Relaxed point defects in NiCoSi2 (R3)

Each is one defect in a periodic cell, named by the atoms that it adds and removes. Nearby atoms may have rearranged, and its site needn't be the most stable one. Unless it was free, the lattice is the bulk crystal's, which may come from another functional.

As in place of one Co atom (AsCo23Ni24Si48), relaxed in r2SCAN:
96
Lattice="-3.1266 -1.8051 10.1823 -6.2531 -7.2205 -5.0911 6.2531 -7.2205 -5.0911" pbc="T T T"
Co -1.533 -12.501 -8.029
Si 0.593 -12.932 -7.204
Co -0.015 -10.819 -6.475
Ni -0.969 -13.21 -5.487
Ni -3.724 -10.466 -5.495
Ni 2.546 -10.443 -5.471
Ni -1.59 -8.817 -5.505
Ni 4.688 -8.795 -5.473
Ni -4.06 -7.809 -5.495
Ni 2.17 -7.787 -5.483
Si 0.927 -12.033 -4.719
Si -1.534 -11.008 -4.71
Si 0.596 -9.422 -4.698
Si -2.125 -6.807 -4.473
Ni -3.15 -12.619 -4.064
Ni -6.291 -7.25 -4.013
Ni 0.05 -7.237 -4.013
Si -3.139 -9.054 -3.694
Si 3.134 -9.015 -3.702
Co -0.663 -12.259 -2.97
Co -4.662 -10.708 -2.939
Co 1.596 -10.671 -2.95
Co -0.909 -9.526 -2.935
Co -3.825 -6.883 -2.884
Co 2.451 -6.857 -2.932
Co -1.502 -5.287 -2.885
Si -2.177 -13.871 -2.294
Si -2.517 -11.138 -2.197
Si -5.252 -8.523 -2.168
Si 1.003 -8.504 -2.179
Si 4.637 -7.451 -2.182
Si 0.628 -5.699 -2.167
Si -1.6 -7.465 -2.109
Si -2.109 -3.068 -2.109
Co -3.119 -9.053 -1.385
Co 3.12 -9.03 -1.396
Co 0.019 -3.589 -1.378
Si 0.007 -10.86 -1.251
Si 3.124 -5.408 -1.26
Si -3.119 -5.416 -1.226
Ni -3.715 -14.072 -0.413
Ni -1.607 -12.429 -0.401
Ni -4.076 -11.412 -0.409
Ni -6.849 -8.667 -0.41
Ni -0.582 -8.684 -0.382
Ni -4.716 -7.012 -0.386
Ni 1.531 -7.018 -0.403
Ni -0.945 -5.996 -0.378
Si -2.205 -10.254 0.401
Si -4.644 -9.23 0.361
Si 1.613 -9.213 0.393
Si -2.523 -7.622 0.388
Si 3.704 -7.617 0.358
Si 0.919 -4.833 0.387
Si -1.508 -3.79 0.399
Si 0.606 -2.196 0.405
Si -1.704 -14.608 0.618
Ni -6.26 -10.857 1.023
Ni -3.104 -5.406 1.046
Ni -0.007 -10.783 1.081
Si -3.142 -12.612 1.397
Si -6.261 -7.224 1.405
Si -0.003 -7.228 1.389
Co -3.794 -10.477 2.145
Co -7.819 -8.887 2.114
Co -4.037 -7.739 2.122
Co 2.19 -7.723 2.139
Co -0.677 -5.062 2.145
Co -0.915 -13.102 2.215
Co -1.547 -8.885 2.161
Co -0.91 -2.308 2.157
Si -5.668 -9.386 2.796
Si -4.672 -5.621 2.804
Si -5.256 -12.11 2.896
Si -1.619 -11.043 2.927
Si 0.605 -9.318 2.918
Si -2.127 -6.697 2.895
Si 1.508 -5.649 2.895
Si -2.515 -3.905 2.894
Co -0.008 -7.221 3.705
Si -3.152 -9.011 3.843
Si 3.149 -9.004 3.84
Si -0.003 -3.624 3.829
As -6.253 -7.219 4.044
Ni -3.707 -6.836 4.69
Ni -1.583 -5.214 4.683
Ni -4.073 -4.189 4.679
Si 0.913 -8.439 5.488
Si -1.519 -7.406 5.49
Si 0.603 -5.816 5.474
Si -2.208 -3.04 5.463
Si -5.546 -5.66 5.71
Si -3.094 -5.412 6.49
Co -0.903 -5.903 7.234
Co -3.802 -3.244 7.25
Si -1.603 -3.831 7.985

As in place of one Ni atom (AsCo24Ni23Si48), relaxed in r2SCAN:
96
Lattice="-3.1266 -1.8051 10.1823 -6.2531 -7.2205 -5.0911 6.2531 -7.2205 -5.0911" pbc="T T T"
Co -1.492 -12.574 -8.047
Si 0.695 -12.791 -7.085
Co -0.013 -10.784 -6.455
Ni -3.681 -10.5 -5.506
Ni 2.538 -10.452 -5.476
Ni -1.599 -8.813 -5.483
Ni 4.622 -8.801 -5.507
Ni -4.071 -7.846 -5.513
Ni 2.124 -7.805 -5.497
Ni -0.966 -13.212 -5.443
Si 0.922 -12.03 -4.661
Si -1.522 -11.011 -4.682
Si 0.589 -9.409 -4.682
Ni -3.133 -12.642 -4.028
Ni -0.021 -7.214 -4.034
As -6.249 -7.215 -3.758
Si -3.155 -9.028 -3.701
Si 3.137 -8.998 -3.695
Co -3.88 -6.863 -2.954
Co -0.669 -12.265 -2.933
Co -4.666 -10.713 -2.939
Co 1.599 -10.678 -2.928
Co -0.923 -9.513 -2.931
Co 2.43 -6.851 -2.938
Co -1.547 -5.292 -2.95
Si -2.108 -13.903 -2.189
Si -2.517 -11.136 -2.193
Si 0.985 -8.495 -2.187
Si -1.624 -7.446 -2.194
Si 0.597 -5.725 -2.196
Si -5.171 -8.645 -1.996
Si 4.479 -7.452 -1.995
Co 3.089 -9.061 -1.354
Co -3.077 -9.036 -1.366
Co -0.002 -3.647 -1.414
Si 0.011 -10.812 -1.247
Si -3.098 -5.411 -1.244
Si 3.116 -5.407 -1.247
Ni -3.678 -14.052 -0.416
Ni -1.569 -12.377 -0.409
Ni -4.07 -11.416 -0.39
Ni -6.839 -8.683 -0.356
Ni -0.586 -8.651 -0.388
Ni -4.693 -6.999 -0.358
Ni 1.536 -7.02 -0.396
Ni -0.951 -5.991 -0.402
Si 0.614 -2.309 0.325
Si -2.198 -10.248 0.407
Si -4.627 -9.223 0.43
Si 1.594 -9.215 0.418
Si -2.516 -7.605 0.405
Si 3.711 -7.638 0.439
Si 0.926 -4.859 0.39
Si -1.522 -3.787 0.386
Ni -6.244 -10.855 1.062
Ni 0 -10.825 1.061
Ni -3.115 -5.395 1.063
Si -3.108 -12.661 1.391
Si -6.246 -7.226 1.402
Si 0 -7.214 1.384
Co -0.684 -5.04 2.146
Co -0.875 -2.233 2.137
Co -0.893 -13.123 2.155
Co -3.802 -10.487 2.158
Co -7.789 -8.901 2.171
Co -1.544 -8.887 2.157
Co -4.031 -7.715 2.155
Co 2.216 -7.718 2.178
Si -5.243 -12.128 2.89
Si -1.605 -11.051 2.901
Si -5.639 -9.329 2.901
Si 0.588 -9.315 2.899
Si -2.135 -6.681 2.896
Si -4.719 -5.631 2.903
Si 1.515 -5.643 2.902
Si -2.512 -3.894 2.898
Co -6.222 -7.203 3.684
Co -0.032 -7.2 3.679
Si -3.142 -9.026 3.839
Si -0.011 -3.637 3.848
Si 3.127 -9.034 3.873
Ni -3.717 -6.85 4.688
Ni -1.593 -5.205 4.692
Ni -4.073 -4.183 4.698
Si 0.817 -8.404 5.418
Si -7.683 -7.337 5.422
Si -5.34 -8.45 5.473
Si -1.549 -7.402 5.477
Si -5.635 -5.788 5.48
Si 0.608 -5.817 5.475
Si -2.205 -3.044 5.508
Si -3.131 -5.419 6.473
Co -0.901 -5.923 7.232
Co -3.81 -3.251 7.263
Si -5.251 -4.892 7.993
Si -1.604 -3.864 7.983

As in place of one Si atom (AsCo24Ni24Si47), relaxed in r2SCAN:
96
Lattice="-3.1266 -1.8051 10.1823 -6.2531 -7.2205 -5.0911 6.2531 -7.2205 -5.0911" pbc="T T T"
Co -1.547 -12.512 -8.021
Si 0.599 -12.939 -7.268
Co -0.022 -10.842 -6.458
Ni -0.95 -13.208 -5.477
Ni -3.72 -10.465 -5.475
Ni -1.584 -8.815 -5.479
Ni 4.666 -8.82 -5.488
Ni -4.076 -7.794 -5.48
Ni 2.169 -7.773 -5.454
Ni 2.559 -10.485 -5.441
Si 0.926 -12.061 -4.683
Si -1.531 -11.017 -4.682
Si 0.586 -9.431 -4.646
Ni -3.127 -12.635 -4.026
Ni -6.255 -7.221 -4.028
Ni 0.002 -7.229 -4.025
Si -3.128 -9.023 -3.698
Si 3.133 -9.021 -3.689
Co -0.682 -12.27 -2.926
Co -4.666 -10.697 -2.927
Co 1.59 -10.699 -2.92
Co -0.916 -9.523 -2.913
Co -3.809 -6.853 -2.928
Co 2.447 -6.858 -2.92
Co -1.529 -5.29 -2.931
Si -2.12 -13.912 -2.177
Si -2.527 -11.127 -2.178
Si -5.255 -8.495 -2.181
Si 1.005 -8.5 -2.169
Si 4.646 -7.453 -2.175
Si -1.609 -7.45 -2.18
Si 0.61 -5.718 -2.177
Si -2.084 -3.118 -2.173
Co -3.136 -9.015 -1.392
Co 3.129 -9.025 -1.376
Co 0.018 -3.618 -1.375
Si 0.001 -10.835 -1.24
Si -3.123 -5.425 -1.238
Si 3.126 -5.415 -1.238
Ni -3.728 -14.088 -0.4
Ni -1.595 -12.425 -0.382
Ni -4.08 -11.408 -0.385
Ni -6.845 -8.66 -0.387
Ni -0.589 -8.653 -0.388
Ni -4.716 -7.014 -0.388
Ni 1.544 -7.014 -0.385
Ni -0.947 -5.991 -0.388
Si -2.209 -10.229 0.357
Si -4.653 -9.211 0.397
Si 1.612 -9.211 0.404
Si -2.531 -7.61 0.398
Si 3.73 -7.611 0.401
Si 0.927 -4.837 0.405
Si -1.51 -3.8 0.406
Si 0.599 -2.196 0.402
Ni 0.025 -10.822 1.041
Ni -6.258 -10.831 1.063
Ni -3.123 -5.424 1.072
Si -3.162 -12.673 1.375
Si -6.255 -7.219 1.397
Si 0.003 -7.217 1.396
Co -0.9 -13.148 2.154
Co -3.819 -10.462 2.151
Co -7.789 -8.895 2.161
Co -1.534 -8.884 2.155
Co -4.039 -7.709 2.157
Co 2.228 -7.705 2.159
Co -0.676 -5.053 2.164
Co -0.907 -2.302 2.162
Si -5.258 -12.106 2.913
As -1.607 -11.071 2.925
Si -5.65 -9.322 2.908
Si 0.641 -9.283 2.915
Si -2.123 -6.691 2.912
Si -4.738 -5.643 2.912
Si 1.519 -5.641 2.913
Si -2.518 -3.907 2.913
Co -6.255 -7.221 3.711
Co -0.002 -7.215 3.713
Si 3.133 -9.03 3.848
Si -3.163 -8.978 3.859
Si 0 -3.608 3.851
Ni -3.723 -6.838 4.706
Ni -1.582 -5.208 4.701
Ni -4.066 -4.186 4.701
Si 0.92 -8.451 5.494
Si -5.333 -8.443 5.494
Si -7.778 -7.411 5.486
Si -1.526 -7.406 5.496
Si -5.656 -5.805 5.488
Si 0.593 -5.81 5.492
Si -2.202 -3.029 5.495
Si -3.119 -5.418 6.488
Co -0.908 -5.914 7.254
Co -3.81 -3.258 7.254
Si -1.607 -3.841 8.004
